Relaxed point defects in Y2Si2O7 (P-1)

Each is one defect in a periodic cell, named by the atoms that it adds and removes. Nearby atoms may have rearranged, and its site needn't be the most stable one. Unless it was free, the lattice is the bulk crystal's, which may come from another functional.

P in place of one Si atom (O56PSi15Y16, charge +1), loosely relaxed in r2SCAN:
88
Lattice="-6.3989 -6.6304 -0.0028 -6.8168 6.6374 0.0143 0.2058 0.9297 -11.9933" pbc="T T T"
O -4.835 1.503 -11.954
O -6.358 -1.381 -11.028
O -6.559 5.266 -10.999
O -8.456 2.792 -10.861
O -1.849 2.793 -10.85
Y -10.825 -0.362 -10.672
Y -4.227 -0.32 -10.679
Si -7.413 -0.177 -10.604
Si -0.805 -0.166 -10.615
Y -6.158 2.99 -10.582
Y -5.957 -3.62 -10.543
O -3.973 -2.58 -10.503
O -4.176 4.044 -10.457
Si -9.728 2.989 -9.896
Si -3.116 2.976 -9.867
O -6.233 -5.785 -9.787
O -8.693 -0.654 -9.758
O -2.086 -0.643 -9.773
O -6.437 0.826 -9.772
O -10.583 1.652 -9.515
O -3.943 1.638 -9.445
O -8.99 -3.133 -8.313
O -9.213 3.494 -8.332
O -5.852 -3.238 -8.24
O -11.119 -0.827 -8.214
O -4.516 -0.835 -8.225
O -6.059 3.397 -8.227
Y -12.332 1.175 -7.689
Y -5.717 1.182 -7.689
Y -8.868 -0.87 -7.579
Y -2.264 -0.867 -7.6
O -7.994 1.21 -7.469
O -1.381 1.209 -7.466
Si -5.445 -1.919 -7.406
Si -5.654 4.715 -7.396
Si -9.03 2.375 -7.128
Si -2.427 2.362 -7.115
O -6.689 -0.998 -6.879
O -6.896 5.647 -6.878
O -3.793 1.636 -6.637
O -10.403 1.656 -6.644
O -4.519 -2.365 -6.099
O -4.738 4.275 -6.077
O -8.507 3.272 -5.852
O -8.32 -3.383 -5.825
O -2.594 -0.739 -5.361
O -9.213 -0.729 -5.346
O -6.12 -4.715 -5.067
O -6.335 1.916 -5.061
Si -3.966 -1.436 -4.855
Si -10.58 -1.429 -4.832
Si -7.364 -3.799 -4.53
O -11.611 -0.254 -4.497
O -4.994 -0.265 -4.515
Si -7.576 2.842 -4.541
Y -10.749 1.835 -4.439
Y -4.14 1.841 -4.416
Y -7.276 -0.251 -4.31
Y -0.688 -0.267 -4.308
O -3.787 -2.56 -3.65
O -6.956 -2.464 -3.726
O -1.872 1.733 -3.698
O -8.518 1.758 -3.729
O -7.161 4.167 -3.721
O -4.013 4.078 -3.622
O -9.093 -0.685 -2.496
O -2.396 -0.721 -2.51
O -13.05 0.101 -2.175
O -6.556 0.089 -2.217
O -11.031 1.62 -2.193
O -4.328 1.599 -2.246
Si -9.886 -2.043 -2.067
Si -3.262 -2.046 -2.096
O -8.808 -3.107 -1.486
O -9.047 3.497 -1.488
Y -6.831 -2.032 -1.394
P -12.214 1.113 -1.38
Si -5.587 1.1 -1.385
Y -7.057 4.535 -1.361
Y -8.751 1.252 -1.285
Y -2.283 1.258 -1.258
O -11.149 -1.873 -1.078
O -4.539 -1.846 -1.135
O -6.413 -4.401 -1.02
O -6.66 2.282 -0.958
O -1.475 -0.54 -0.063
O -8.102 -0.547 -0.043
O -11.711 0.592 -0.037

P in place of one Si atom (O56PSi15Y16, charge -1), loosely relaxed in r2SCAN:
88
Lattice="-6.3989 -6.6304 -0.0028 -6.8168 6.6374 0.0143 0.2058 0.9297 -11.9933" pbc="T T T"
O -4.917 1.465 -11.971
O -11.43 1.509 -11.924
O -6.377 -1.351 -11.025
O -6.553 5.264 -10.941
O -8.453 2.809 -10.841
O -1.874 2.802 -10.815
Y -4.238 -0.277 -10.653
Y -5.956 -3.649 -10.63
Y -10.837 -0.277 -10.648
Si -7.441 -0.156 -10.621
Si -0.735 -0.12 -10.559
Y -6.161 3.018 -10.613
O -3.978 -2.576 -10.469
O -4.183 4.106 -10.487
Si -9.715 3.013 -9.866
Si -3.147 3.041 -9.865
O -8.705 -0.654 -9.758
O -6.513 0.886 -9.785
O -6.147 -5.783 -9.693
O -2.06 -0.53 -9.746
O -4.032 1.736 -9.461
O -10.497 1.663 -9.404
O -4.589 -0.708 -8.399
O -5.86 -3.187 -8.288
O -9.028 -3.092 -8.303
O -6.096 3.461 -8.262
O -9.18 3.564 -8.321
O -11.134 -0.771 -8.188
Y -5.753 1.26 -7.718
Y -8.886 -0.8 -7.595
Y -2.35 -0.82 -7.561
Y -12.318 1.261 -7.611
Si -5.439 -1.825 -7.541
O -1.398 1.242 -7.504
O -8.005 1.252 -7.475
Si -5.684 4.761 -7.407
Si -9.009 2.443 -7.109
Si -2.45 2.379 -7.131
O -6.686 -0.96 -6.947
O -6.922 5.681 -6.856
O -3.804 1.614 -6.676
O -10.37 1.743 -6.589
O -4.312 -2.133 -6.396
O -4.742 4.256 -6.138
O -8.361 3.32 -5.885
O -8.335 -3.412 -5.826
O -9.189 -0.785 -5.371
O -2.592 -0.603 -5.28
O -6.112 -4.73 -5.145
O -6.274 1.897 -5.046
Si -10.558 -1.5 -4.873
Si -3.916 -1.511 -4.895
Si -7.357 -3.843 -4.553
O -11.585 -0.325 -4.553
O -5.019 -0.385 -4.538
Si -7.521 2.833 -4.536
Y -0.589 -0.298 -4.358
Y -4.071 1.629 -4.401
Y -7.267 -0.29 -4.29
Y -10.694 1.802 -4.326
O -3.729 -2.773 -3.991
O -6.993 -2.505 -3.752
O -8.448 1.734 -3.735
O -1.834 1.676 -3.706
O -3.997 4.002 -3.674
O -7.139 4.154 -3.693
O -9.074 -0.749 -2.533
O -6.725 6.678 -2.262
O -2.611 -0.816 -2.21
O -6.575 0.06 -2.224
O -10.905 1.521 -2.188
O -4.345 1.575 -2.244
Si -9.912 -2.084 -2.115
O -8.875 -3.157 -1.489
O -4.731 -2.164 -1.47
Y -6.896 -2.101 -1.421
Si -12.204 1.062 -1.372
Si -5.625 1.088 -1.406
Y -7.05 4.577 -1.37
Y -8.834 1.268 -1.257
Y -2.212 1.236 -1.221
O -9.104 3.579 -1.239
P -3.266 -1.798 -1.126
O -4.782 4.759 -1.141
O -6.482 -4.405 -0.974
O -6.685 2.286 -0.984
O -8.177 -0.547 -0.049
O -1.137 -0.367 -0.007

P in place of one Si atom (O56PSi15Y16, atomic moments summing to 0.7 μB), loosely relaxed in r2SCAN:
88
Lattice="-6.3989 -6.6304 -0.0028 -6.8168 6.6374 0.0143 0.2058 0.9297 -11.9933" pbc="T T T"
O -11.535 1.466 -11.932
O -4.91 1.557 -11.91
O -6.384 -1.324 -11
O -6.585 5.305 -10.996
O -8.486 2.811 -10.872
O -1.872 2.833 -10.836
Y -5.958 -3.61 -10.605
Y -10.863 -0.273 -10.639
Y -4.259 -0.24 -10.603
Si -7.45 -0.129 -10.592
Si -0.82 -0.128 -10.582
Y -6.18 3.047 -10.604
O -3.986 -2.541 -10.466
O -4.194 4.119 -10.465
Si -9.735 3.029 -9.879
Si -3.138 3.054 -9.866
O -6.243 -5.757 -9.751
O -6.509 0.916 -9.778
O -8.721 -0.612 -9.737
O -2.103 -0.597 -9.737
O -10.574 1.699 -9.443
O -3.994 1.739 -9.433
O -4.629 -0.687 -8.379
O -5.909 -3.167 -8.293
O -9.016 -3.076 -8.299
O -9.18 3.547 -8.333
O -6.11 3.479 -8.268
O -11.162 -0.745 -8.211
Y -12.35 1.276 -7.654
Y -5.751 1.286 -7.7
Y -8.904 -0.812 -7.573
Y -2.353 -0.827 -7.575
Si -5.477 -1.814 -7.537
O -8.009 1.234 -7.484
O -1.413 1.239 -7.5
Si -5.693 4.78 -7.416
Si -9.009 2.428 -7.122
Si -2.439 2.399 -7.12
O -6.701 -0.961 -6.879
O -6.928 5.69 -6.847
O -10.383 1.731 -6.617
O -3.801 1.657 -6.642
O -4.329 -2.172 -6.421
O -4.731 4.275 -6.161
O -8.347 3.29 -5.892
O -8.278 -3.386 -5.828
O -9.237 -0.726 -5.336
O -2.612 -0.615 -5.313
O -6.088 -4.762 -5.119
Si -3.913 -1.547 -4.955
O -6.261 1.864 -5.034
Si -10.568 -1.533 -4.862
Si -7.327 -3.852 -4.543
O -5.006 -0.463 -4.485
O -11.622 -0.401 -4.468
Si -7.515 2.805 -4.537
Y -0.622 -0.316 -4.36
Y -10.657 1.642 -4.372
Y -4.059 1.572 -4.391
Y -7.257 -0.33 -4.293
O -3.649 -2.845 -4.076
O -6.936 -2.536 -3.702
O -8.435 1.699 -3.73
O -1.834 1.674 -3.714
O -3.956 3.96 -3.686
O -7.161 4.129 -3.684
O -9.058 -0.762 -2.532
O -2.6 -0.848 -2.399
O -6.529 0.037 -2.192
O -10.924 1.535 -2.195
O -4.318 1.556 -2.22
O -6.819 6.716 -2.216
Si -9.907 -2.1 -2.125
P -3.397 -2.11 -1.917
O -8.848 -3.138 -1.473
Y -6.897 -2.079 -1.356
Si -12.227 1.079 -1.377
Si -5.608 1.106 -1.374
Y -7.06 4.578 -1.36
Y -8.802 1.213 -1.285
Y -2.201 1.256 -1.262
O -9.132 3.549 -1.339
O -4.797 4.747 -1.184
O -6.449 -4.337 -0.978
O -6.706 2.292 -1.01
O -4.482 -1.781 -0.85
O -8.174 -0.555 -0.042
O -1.499 -0.503 -0.025

P in place of one Si atom (O56PSi15Y16, charge -3), loosely relaxed in r2SCAN:
88
Lattice="-6.3989 -6.6304 -0.0028 -6.8168 6.6374 0.0143 0.2058 0.9297 -11.9933" pbc="T T T"
O -11.562 1.45 -11.853
O -4.856 1.5 -11.94
O -6.379 -1.352 -10.983
O -6.614 5.272 -10.975
O -8.474 2.781 -10.873
O -8.278 -3.782 -10.748
Y -4.246 -0.308 -10.656
Y -6.002 -3.634 -10.621
Y -10.914 -0.291 -10.624
Si -7.433 -0.131 -10.627
Si -0.831 -0.131 -10.579
Y -6.154 2.987 -10.607
O -4.217 4.111 -10.497
O -3.991 -2.616 -10.449
O -8.766 -0.568 -9.85
O -2.147 -0.549 -9.774
O -6.517 0.893 -9.758
Si -9.69 3.01 -9.828
Si -3.168 3.082 -9.806
O -6.225 -5.793 -9.73
O -4.049 1.749 -9.448
O -10.458 1.638 -9.35
O -5.985 -3.189 -8.402
O -9.111 3.647 -8.378
O -9.165 -2.968 -8.256
O -4.658 -0.736 -8.297
O -6.095 3.499 -8.304
O -11.241 -0.715 -8.226
Y -9.102 -0.284 -7.651
Y -5.649 -5.354 -7.595
Si -5.735 -1.798 -7.61
Y -5.833 1.31 -7.646
O -1.493 1.413 -7.648
Y -2.415 -0.68 -7.512
O -8.051 1.565 -7.401
Si -5.751 4.796 -7.423
O -6.985 -0.811 -7.285
Si -2.533 2.5 -7.099
Si -9.114 2.781 -6.932
O -6.981 5.756 -6.94
O -10.359 1.712 -6.554
O -3.895 1.755 -6.615
O -3.375 -2.407 -6.361
O -4.91 4.313 -6.098
O -8.295 -3.405 -5.785
O -8.084 3.363 -5.75
P -4.847 -2.319 -5.679
O -9.231 -0.833 -5.445
O -2.398 -0.123 -5.433
O -6.252 -4.924 -5.096
O -5.1 -0.872 -5.007
Si -10.6 -1.502 -4.861
O -6.213 1.632 -4.909
Si -7.411 -3.92 -4.5
O -11.573 -0.295 -4.472
Y -3.924 0.953 -4.41
Si -7.376 2.702 -4.439
Y -7.364 -0.391 -4.3
Y -10.852 1.928 -4.299
Y -7.48 6.204 -4.292
O -6.982 -2.587 -3.691
O -8.469 1.686 -3.726
O -1.857 1.695 -3.554
O -6.974 3.996 -3.551
O -3.942 4.054 -3.646
O -3.874 -2.833 -3.332
O -8.923 -0.768 -2.517
O -2.525 -0.745 -2.518
O -6.348 -0.017 -2.324
O -4.247 1.546 -2.244
O -6.763 6.666 -2.176
Si -9.836 -2.08 -2.12
O -10.859 1.395 -2.118
Si -3.298 -2.121 -2.024
O -8.796 -3.117 -1.428
Y -6.776 -2.092 -1.403
Si -5.526 1.06 -1.415
Si -12.195 1.021 -1.331
Y -2.166 1.249 -1.314
Y -8.769 1.279 -1.294
O -8.977 3.547 -1.317
Y -7.003 4.543 -1.335
O -11.093 -1.824 -1.127
O -6.402 -4.363 -0.986
O -6.625 2.229 -1.014
O -4.492 -1.856 -0.934
O -7.982 -0.494 -0.103
O -1.443 -0.469 -0.026

P in place of one Si atom (O56PSi15Y16, charge -2, atomic moments summing to 0.6 μB), loosely relaxed in r2SCAN:
88
Lattice="-6.3989 -6.6304 -0.0028 -6.8168 6.6374 0.0143 0.2058 0.9297 -11.9933" pbc="T T T"
O -4.83 1.632 -11.932
O -11.568 1.441 -11.848
O -6.352 -1.346 -11.002
O -6.584 5.297 -11.009
O -8.467 2.801 -10.862
O -8.251 -3.78 -10.817
Si -7.411 -0.136 -10.655
Y -5.951 -3.61 -10.597
Y -10.87 -0.272 -10.624
Y -4.207 -0.225 -10.627
Si -0.815 -0.132 -10.577
Y -6.157 3.043 -10.637
O -4.187 4.141 -10.482
O -3.973 -2.573 -10.439
Si -9.708 3.014 -9.853
Si -3.136 3.078 -9.875
O -8.701 -0.602 -9.811
O -6.517 0.938 -9.816
O -6.217 -5.781 -9.736
O -2.094 -0.594 -9.733
O -4.007 1.775 -9.455
O -10.521 1.672 -9.393
O -4.694 -0.629 -8.479
O -5.887 -3.168 -8.292
O -9.055 -3.029 -8.305
O -6.105 3.499 -8.291
O -9.157 3.551 -8.319
O -11.144 -0.743 -8.195
Y -5.787 1.297 -7.73
Si -5.462 -1.773 -7.608
Y -8.899 -0.794 -7.62
Y -12.379 1.272 -7.6
O -1.45 1.316 -7.637
Y -2.381 -0.788 -7.5
O -8.048 1.242 -7.479
Si -5.707 4.792 -7.414
Si -2.497 2.407 -7.152
Si -9.023 2.453 -7.087
O -6.708 -0.968 -6.933
O -6.939 5.733 -6.904
O -3.889 1.721 -6.693
O -4.209 -1.999 -6.572
O -10.404 1.822 -6.526
O -4.836 4.293 -6.112
O -8.253 3.305 -5.907
O -8.352 -3.442 -5.827
O -9.218 -0.818 -5.416
O -2.468 -0.19 -5.441
O -6.17 -4.765 -5.156
O -6.257 1.71 -5.017
P -4.21 -2.128 -4.859
Si -10.591 -1.496 -4.853
Si -7.402 -3.866 -4.551
O -5.024 -0.788 -4.567
Si -7.452 2.748 -4.555
O -11.583 -0.282 -4.513
Y -3.905 1.155 -4.461
Y -7.326 -0.359 -4.306
Y -0.677 -0.368 -4.334
Y -10.819 1.863 -4.242
O -7.057 -2.524 -3.75
O -8.501 1.739 -3.778
O -3.96 4.038 -3.655
O -7.068 4.066 -3.704
O -1.802 1.688 -3.615
O -4.431 -2.801 -2.949
O -8.969 -0.742 -2.566
O -2.547 -0.816 -2.536
O -6.43 0.041 -2.254
O -4.249 1.544 -2.285
O -6.775 6.671 -2.186
Si -9.826 -2.074 -2.128
O -10.837 1.34 -2.107
Si -3.374 -2.095 -1.91
O -8.758 -3.109 -1.471
Y -6.668 -2.135 -1.447
Si -5.528 1.115 -1.419
O -9.04 3.497 -1.398
Y -7.052 4.546 -1.379
Si -12.186 1.003 -1.326
Y -8.725 1.222 -1.328
Y -2.164 1.254 -1.323
O -11.101 -1.841 -1.149
O -6.383 -4.374 -0.979
O -6.632 2.292 -1.049
O -4.432 -1.699 -0.75
O -8.04 -0.534 -0.115
O -1.495 -0.499 -0.022

P in place of one Si atom (O56PSi15Y16, charge +1), relaxed in HSE06:
88
Lattice="-6.3989 -6.6304 -0.0028 -6.8168 6.6374 0.0143 0.2058 0.9297 -11.9933" pbc="T T T"
O -4.892 1.43 -11.942
O -11.512 1.472 -11.94
O -6.337 -1.331 -11.033
O -6.559 5.291 -10.999
O -8.472 2.827 -10.857
O -1.864 2.799 -10.843
Y -5.944 -3.621 -10.608
Y -10.833 -0.303 -10.649
Y -4.257 -0.282 -10.557
Si -7.414 -0.152 -10.597
Si -0.81 -0.147 -10.613
Y -6.169 3.012 -10.582
O -3.977 -2.546 -10.477
O -4.188 4.063 -10.464
Si -9.734 3.019 -9.875
Si -3.124 3.008 -9.861
O -6.252 -5.764 -9.774
O -2.088 -0.613 -9.755
O -8.684 -0.642 -9.748
O -6.451 0.853 -9.747
O -10.567 1.683 -9.456
O -3.967 1.681 -9.425
O -8.996 -3.117 -8.303
O -9.208 3.523 -8.309
O -5.841 -3.194 -8.246
O -11.117 -0.78 -8.232
O -4.505 -0.783 -8.206
O -6.064 3.439 -8.239
Y -12.322 1.238 -7.702
Y -5.728 1.243 -7.663
Y -8.85 -0.843 -7.586
Y -2.225 -0.848 -7.591
O -8.002 1.232 -7.461
O -1.385 1.226 -7.455
Si -5.441 -1.881 -7.411
Si -5.64 4.758 -7.42
Si -9.039 2.392 -7.111
Si -2.428 2.382 -7.101
O -6.674 -0.956 -6.877
O -6.872 5.68 -6.868
O -10.41 1.69 -6.614
O -3.796 1.677 -6.599
O -4.506 -2.33 -6.109
O -4.694 4.306 -6.134
O -8.266 -3.369 -5.832
O -8.481 3.273 -5.839
O -9.188 -0.711 -5.348
O -2.568 -0.729 -5.349
O -6.092 -4.735 -5.041
O -6.31 1.916 -5.049
Si -10.54 -1.454 -4.865
Si -3.942 -1.422 -4.877
Si -7.344 -3.817 -4.528
O -11.586 -0.306 -4.497
O -4.982 -0.29 -4.481
Si -7.557 2.835 -4.532
Y -10.717 1.732 -4.382
Y -4.129 1.787 -4.367
Y -7.258 -0.276 -4.286
Y -0.609 -0.265 -4.341
O -3.731 -2.563 -3.654
O -6.948 -2.487 -3.711
O -8.483 1.74 -3.722
O -1.875 1.712 -3.728
O -3.98 4.05 -3.665
O -7.176 4.165 -3.703
O -2.583 -0.75 -2.494
O -9.062 -0.72 -2.512
P -3.285 -2.06 -2.163
O -6.555 0.064 -2.207
O -10.935 1.569 -2.215
O -4.328 1.586 -2.198
O -6.782 6.698 -2.221
Si -9.893 -2.059 -2.103
O -9.105 3.578 -1.587
O -8.837 -3.117 -1.493
Y -6.889 -2.072 -1.38
Si -12.22 1.085 -1.377
Si -5.605 1.082 -1.364
Y -6.996 4.57 -1.352
O -4.521 -1.938 -1.316
Y -8.796 1.212 -1.287
Y -2.201 1.28 -1.247
O -11.167 -1.873 -1.144
O -6.468 -4.357 -0.972
O -6.687 2.27 -0.952
O -1.498 -0.558 -0.068
O -8.139 -0.544 -0.032

P in place of one Si atom (O56PSi15Y16, atomic moments summing to 0.7 μB), loosely relaxed in HSE06:
88
Lattice="-6.3989 -6.6304 -0.0028 -6.8168 6.6374 0.0143 0.2058 0.9297 -11.9933" pbc="T T T"
O -11.546 1.459 -11.926
O -4.923 1.555 -11.908
O -6.386 -1.32 -11.004
O -6.58 5.308 -10.997
O -8.487 2.815 -10.861
O -1.875 2.834 -10.831
Y -5.961 -3.611 -10.604
Y -10.867 -0.275 -10.627
Y -4.262 -0.245 -10.611
Si -7.449 -0.124 -10.597
Si -0.818 -0.126 -10.587
Y -6.183 3.048 -10.608
O -3.995 -2.548 -10.45
O -4.2 4.116 -10.455
Si -9.739 3.026 -9.871
Si -3.142 3.051 -9.862
O -6.509 0.918 -9.779
O -6.247 -5.758 -9.747
O -8.721 -0.604 -9.745
O -2.1 -0.592 -9.74
O -10.573 1.694 -9.438
O -3.991 1.731 -9.433
O -4.618 -0.684 -8.381
O -5.894 -3.169 -8.298
O -9.02 -3.084 -8.293
O -9.181 3.54 -8.323
O -6.097 3.476 -8.27
O -11.154 -0.743 -8.214
Y -12.348 1.278 -7.664
Y -5.75 1.286 -7.714
Y -8.888 -0.809 -7.586
Y -2.332 -0.826 -7.579
Si -5.471 -1.812 -7.548
O -8.012 1.235 -7.481
O -1.418 1.238 -7.493
Si -5.688 4.783 -7.425
Si -9.016 2.422 -7.112
Si -2.451 2.392 -7.113
O -6.697 -0.955 -6.908
O -6.923 5.697 -6.87
O -10.393 1.736 -6.608
O -3.817 1.665 -6.631
O -4.326 -2.152 -6.431
O -4.729 4.294 -6.168
O -8.342 3.273 -5.887
O -8.281 -3.402 -5.822
O -9.216 -0.739 -5.352
O -2.597 -0.623 -5.32
O -6.102 -4.772 -5.098
Si -3.909 -1.542 -4.961
O -6.27 1.858 -5.006
Si -10.559 -1.518 -4.872
Si -7.338 -3.86 -4.534
O -5.003 -0.454 -4.5
O -11.614 -0.387 -4.482
Si -7.524 2.801 -4.524
Y -0.61 -0.314 -4.354
Y -4.08 1.578 -4.386
Y -10.679 1.669 -4.366
Y -7.258 -0.332 -4.279
O -3.664 -2.843 -4.093
O -6.955 -2.538 -3.7
O -8.449 1.698 -3.724
O -1.851 1.666 -3.712
O -3.96 3.975 -3.693
O -7.174 4.131 -3.681
O -9.058 -0.758 -2.533
O -2.613 -0.841 -2.383
O -6.521 0.024 -2.194
O -10.922 1.526 -2.188
O -4.318 1.55 -2.215
O -6.811 6.71 -2.219
Si -9.903 -2.096 -2.131
P -3.385 -2.11 -1.911
O -8.845 -3.136 -1.484
Y -6.9 -2.084 -1.352
Si -12.227 1.072 -1.371
Si -5.611 1.099 -1.373
Y -7.047 4.578 -1.358
Y -8.804 1.216 -1.287
Y -2.195 1.259 -1.264
O -9.117 3.559 -1.343
O -4.792 4.744 -1.191
O -6.45 -4.344 -0.975
O -6.71 2.284 -1.015
O -4.463 -1.792 -0.845
O -8.162 -0.548 -0.048
O -1.485 -0.499 -0.031

P in place of one Si atom (O56PSi15Y16, charge -1), loosely relaxed in HSE06:
88
Lattice="-6.3989 -6.6304 -0.0028 -6.8168 6.6374 0.0143 0.2058 0.9297 -11.9933" pbc="T T T"
O -4.924 1.463 -11.967
O -11.449 1.495 -11.917
O -6.364 -1.339 -11.035
O -6.553 5.27 -10.94
O -8.453 2.817 -10.838
O -1.873 2.806 -10.811
Y -5.955 -3.644 -10.636
Y -10.839 -0.28 -10.64
Y -4.228 -0.274 -10.646
Si -7.431 -0.147 -10.629
Si -0.738 -0.117 -10.56
Y -6.164 3.021 -10.616
O -3.98 -2.579 -10.46
O -4.185 4.102 -10.477
Si -9.714 3.011 -9.863
Si -3.146 3.038 -9.86
O -8.694 -0.648 -9.767
O -6.511 0.894 -9.784
O -6.157 -5.775 -9.696
O -2.057 -0.528 -9.742
O -4.023 1.729 -9.462
O -10.492 1.659 -9.407
O -4.574 -0.705 -8.397
O -5.848 -3.188 -8.293
O -9.031 -3.1 -8.295
O -6.078 3.46 -8.265
O -9.177 3.558 -8.317
O -11.122 -0.766 -8.188
Y -5.749 1.258 -7.733
Si -5.429 -1.823 -7.553
Y -8.869 -0.798 -7.606
Y -2.335 -0.819 -7.563
Y -12.32 1.265 -7.624
O -8.008 1.25 -7.471
O -1.405 1.241 -7.497
Si -5.676 4.766 -7.414
Si -9.015 2.438 -7.105
Si -2.46 2.373 -7.121
O -6.679 -0.956 -6.971
O -6.916 5.689 -6.881
O -3.818 1.62 -6.663
O -10.383 1.755 -6.583
O -4.309 -2.119 -6.404
O -4.745 4.271 -6.14
O -8.353 3.304 -5.884
O -8.335 -3.426 -5.818
O -9.179 -0.79 -5.384
O -2.583 -0.613 -5.288
O -6.121 -4.742 -5.123
O -6.284 1.887 -5.017
Si -10.552 -1.489 -4.88
Si -3.915 -1.506 -4.905
O -11.586 -0.322 -4.555
Si -7.365 -3.852 -4.544
O -5.016 -0.383 -4.54
Si -7.533 2.827 -4.525
Y -0.585 -0.302 -4.351
Y -4.09 1.63 -4.392
Y -7.27 -0.294 -4.28
Y -10.712 1.808 -4.319
O -3.732 -2.778 -4.017
O -7.002 -2.51 -3.749
O -8.465 1.729 -3.733
O -1.848 1.667 -3.707
O -3.994 4.012 -3.682
O -7.158 4.151 -3.688
O -9.07 -0.749 -2.534
O -6.726 6.672 -2.265
O -2.62 -0.803 -2.194
O -6.57 0.06 -2.226
O -10.909 1.507 -2.181
O -4.349 1.576 -2.238
Si -9.908 -2.082 -2.121
O -8.866 -3.153 -1.503
O -4.725 -2.162 -1.476
Y -6.888 -2.103 -1.421
Si -12.21 1.05 -1.365
Si -5.627 1.088 -1.401
Y -7.047 4.577 -1.364
Y -8.83 1.27 -1.264
Y -2.21 1.24 -1.228
O -9.103 3.593 -1.238
O -4.781 4.749 -1.152
P -3.267 -1.79 -1.116
O -6.485 -4.412 -0.972
O -6.69 2.284 -0.983
O -8.165 -0.536 -0.054
O -1.152 -0.372 -0.006

F in place of one O atom (FO55Si16Y16, charge -1), loosely relaxed in r2SCAN:
88
Lattice="-6.3989 -6.6304 -0.0028 -6.8168 6.6374 0.0143 0.2058 0.9297 -11.9933" pbc="T T T"
O -4.885 1.491 -11.985
O -11.483 1.518 -11.883
O -6.311 -1.316 -11.023
O -6.563 5.303 -11.017
O -8.447 2.815 -10.86
O -8.2 -3.752 -10.836
Y -4.14 -0.294 -10.784
Y -10.84 -0.288 -10.686
Si -7.41 -0.156 -10.62
Si -0.819 -0.155 -10.586
Y -6.132 3 -10.613
Y -5.944 -3.579 -10.513
O -3.953 -2.565 -10.469
O -4.173 4.094 -10.501
Si -9.711 2.996 -9.877
Si -3.107 3.029 -9.915
O -6.245 -5.769 -9.768
O -8.682 -0.661 -9.77
O -6.5 0.9 -9.787
O -2.066 -0.667 -9.716
O -3.931 1.68 -9.564
O -10.521 1.65 -9.434
F -4.476 -0.616 -8.495
O -9.062 -3.135 -8.307
O -6.069 3.37 -8.258
O -9.202 3.519 -8.318
O -11.156 -0.835 -8.218
O -5.931 -3.295 -8.12
Y -5.813 1.107 -7.709
Y -2.415 -0.889 -7.552
Y -8.926 -0.834 -7.613
Y -12.391 1.144 -7.643
O -8.063 1.216 -7.466
O -1.451 1.192 -7.482
Si -5.705 4.695 -7.423
Si -2.558 2.295 -7.165
Si -9.072 2.401 -7.109
O -6.732 -0.939 -6.9
O -6.958 5.617 -6.927
Si -6.035 -2.446 -6.703
O -3.892 1.475 -6.747
O -10.44 1.703 -6.597
O -4.391 -2.146 -6.257
O -4.78 4.25 -6.112
O -8.476 3.287 -5.858
O -8.648 -3.552 -5.754
O -9.223 -0.775 -5.37
O -2.571 -0.648 -5.302
O -6.057 -4.893 -5.099
O -6.292 1.905 -5.097
Si -10.576 -1.51 -4.856
Si -3.932 -1.409 -4.862
Si -7.193 -3.673 -4.801
Si -7.523 2.833 -4.563
O -11.594 -0.351 -4.46
O -4.986 -0.285 -4.459
Y -3.95 1.779 -4.453
Y -7.259 -0.264 -4.305
Y -0.656 -0.21 -4.258
Y -10.705 1.686 -4.35
O -8.467 1.736 -3.76
O -1.723 1.794 -3.752
O -3.767 -2.592 -3.706
O -6.964 -2.457 -3.699
O -7.141 4.148 -3.72
O -3.998 4.018 -3.64
O -9.088 -0.7 -2.542
O -2.417 -0.732 -2.535
O -4.281 1.569 -2.273
O -6.569 0.104 -2.223
O -10.907 1.592 -2.181
Si -3.262 -2.069 -2.139
Si -9.892 -2.048 -2.097
O -6.749 6.729 -2.139
O -8.837 -3.1 -1.472
O -9.029 3.504 -1.509
Y -6.842 -2.072 -1.412
Si -5.569 1.115 -1.427
Y -2.11 1.284 -1.375
Y -7.06 4.578 -1.376
Si -12.184 1.126 -1.322
Y -8.747 1.247 -1.305
O -4.535 -1.865 -1.177
O -11.162 -1.838 -1.128
O -6.628 2.313 -0.997
O -6.425 -4.314 -0.94
O -8.137 -0.556 -0.058
O -1.599 -0.547 -0.007
